Relaxed surfaces of NiCo3Y2Ge4 (P-4m2)

Miller indices refer to the conventional cell with roughly a = 4.0 Å, c = 10.0 Å. A slab's termination, or an adsorbate's site, needn't be the most stable one. Unless it was free, the lattice is the bulk crystal's, which may come from another functional.

A (001) slab (6 Co, 8 Ge, 2 Ni and 4 Y atoms), relaxed in RPBE with the first 10 atoms held:
20
Lattice="5.6886 0 0 0 5.7236 0 0 0 24.1162" pbc="T T F"
Ge 1.422 1.431 6.434
Ge 4.266 4.293 6.434
Co 2.844 0 7.639
Co 0 2.862 7.639
Ni 0 0 7.656
Ni 2.844 2.862 7.656
Ge 4.266 1.431 8.885
Ge 1.422 4.293 8.885
Y 1.422 1.431 10.183
Y 4.266 4.293 10.183
Ge 4.266 1.431 11.442
Ge 1.422 4.293 11.442
Co 0 0 12.715
Co 2.844 0 12.707
Co 0 2.862 12.707
Co 2.844 2.862 12.715
Ge 1.422 1.431 14.075
Ge 4.266 4.293 14.075
Y 4.266 1.431 14.805
Y 1.422 4.293 14.805

A (001) slab (6 Co, 8 Ge, 2 Ni and 4 Y atoms), relaxed in RPBE with the first 10 atoms held:
20
Lattice="5.6886 0 0 0 5.7236 0 0 0 24.1162" pbc="T T F"
Y 4.266 1.431 6.812
Y 1.422 4.293 6.812
Ge 1.422 1.431 7.549
Ge 4.266 4.293 7.549
Co 0 0 8.917
Co 2.844 0 8.917
Co 0 2.862 8.917
Co 2.844 2.862 8.917
Ge 4.266 1.431 10.135
Ge 1.422 4.293 10.135
Y 1.422 1.431 11.344
Y 4.266 4.293 11.344
Ge 4.266 1.431 12.744
Ge 1.422 4.293 12.744
Ni 0 0 13.955
Co 2.844 0 13.977
Co 0 2.862 13.977
Ni 2.844 2.862 13.955
Ge 1.422 1.431 15.18
Ge 4.266 4.293 15.18

A (001) slab with H added as an adsorbate (12 Co, 16 Ge, 1 H, 4 Ni and 8 Y atoms, net moment 0.2 μB), relaxed in RPBE with the first 20 atoms held:
41
Lattice="5.6886 5.7236 0 -5.6886 5.7236 0 0 0 24.1162" pbc="T T F"
Ge 1.422 1.431 6.434
Ge -1.422 4.293 6.434
Ge 4.266 4.293 6.434
Ge 1.422 7.155 6.434
Co 0 2.862 7.639
Co -2.844 5.724 7.639
Co 2.844 5.724 7.639
Co 0 8.585 7.639
Ni 0 0 7.656
Ni -2.844 2.862 7.656
Ni 2.844 2.862 7.656
Ni 0 5.724 7.656
Ge -1.422 1.431 8.885
Ge -4.266 4.293 8.885
Ge 1.422 4.293 8.885
Ge -1.422 7.155 8.885
Y 1.422 1.431 10.183
Y -1.422 4.293 10.183
Y 4.266 4.293 10.183
Y 1.422 7.155 10.183
Ge 1.438 4.312 11.445
Ge 4.251 7.135 11.445
Ge -1.421 7.157 11.448
Ge 1.421 10.014 11.448
Co 0 2.862 12.622
Co -2.844 5.724 12.702
Co 2.844 5.724 12.748
Co 0.019 5.754 12.705
Co -2.815 8.609 12.703
Co 0 8.586 12.701
Co 2.815 8.562 12.703
Co -0.02 11.416 12.705
Ge 1.391 1.464 13.956
Ge -1.391 4.26 13.957
Ge 1.379 7.196 14.127
Ge -1.379 9.975 14.127
Y 1.434 4.305 14.767
Y 4.255 7.143 14.767
Y -4.147 4.415 14.942
Y -1.542 7.033 14.942
H -2.845 5.724 16.21

A (001) slab with N added as an adsorbate (12 Co, 16 Ge, 1 N, 4 Ni and 8 Y atoms, net moment 0.1 μB), relaxed in RPBE with the first 20 atoms held:
41
Lattice="5.6886 5.7236 0 -5.6886 5.7236 0 0 0 24.1162" pbc="T T F"
Ge 1.422 1.431 6.434
Ge -1.422 4.293 6.434
Ge 4.266 4.293 6.434
Ge 1.422 7.155 6.434
Co 0 2.862 7.639
Co -2.844 5.724 7.639
Co 2.844 5.724 7.639
Co 0 8.585 7.639
Ni 0 0 7.656
Ni -2.844 2.862 7.656
Ni 2.844 2.862 7.656
Ni 0 5.724 7.656
Ge -1.422 1.431 8.885
Ge -4.266 4.293 8.885
Ge 1.422 4.293 8.885
Ge -1.422 7.155 8.885
Y 1.422 1.431 10.183
Y -1.422 4.293 10.183
Y 4.266 4.293 10.183
Y 1.422 7.155 10.183
Ge -1.399 1.443 11.453
Ge -4.266 4.315 11.466
Ge 1.412 4.265 11.452
Ge -1.441 7.155 11.466
Co 2.918 5.647 12.61
Co -2.786 2.909 12.698
Co -0.001 2.863 12.729
Co -0.042 5.664 12.694
Co -0.035 8.624 12.712
Co -0.008 0.008 12.75
Co 2.837 2.867 12.751
Co -2.851 5.732 12.755
Ge 1.431 7.147 13.779
Ge 1.373 1.479 14.15
Ge -1.4 4.273 14.141
Ge -1.419 10.011 14.13
Y -4.253 4.297 14.811
Y -1.42 7.14 14.812
Y 1.451 4.543 15.023
Y 4.026 7.126 15.02
N 1.889 6.681 15.631
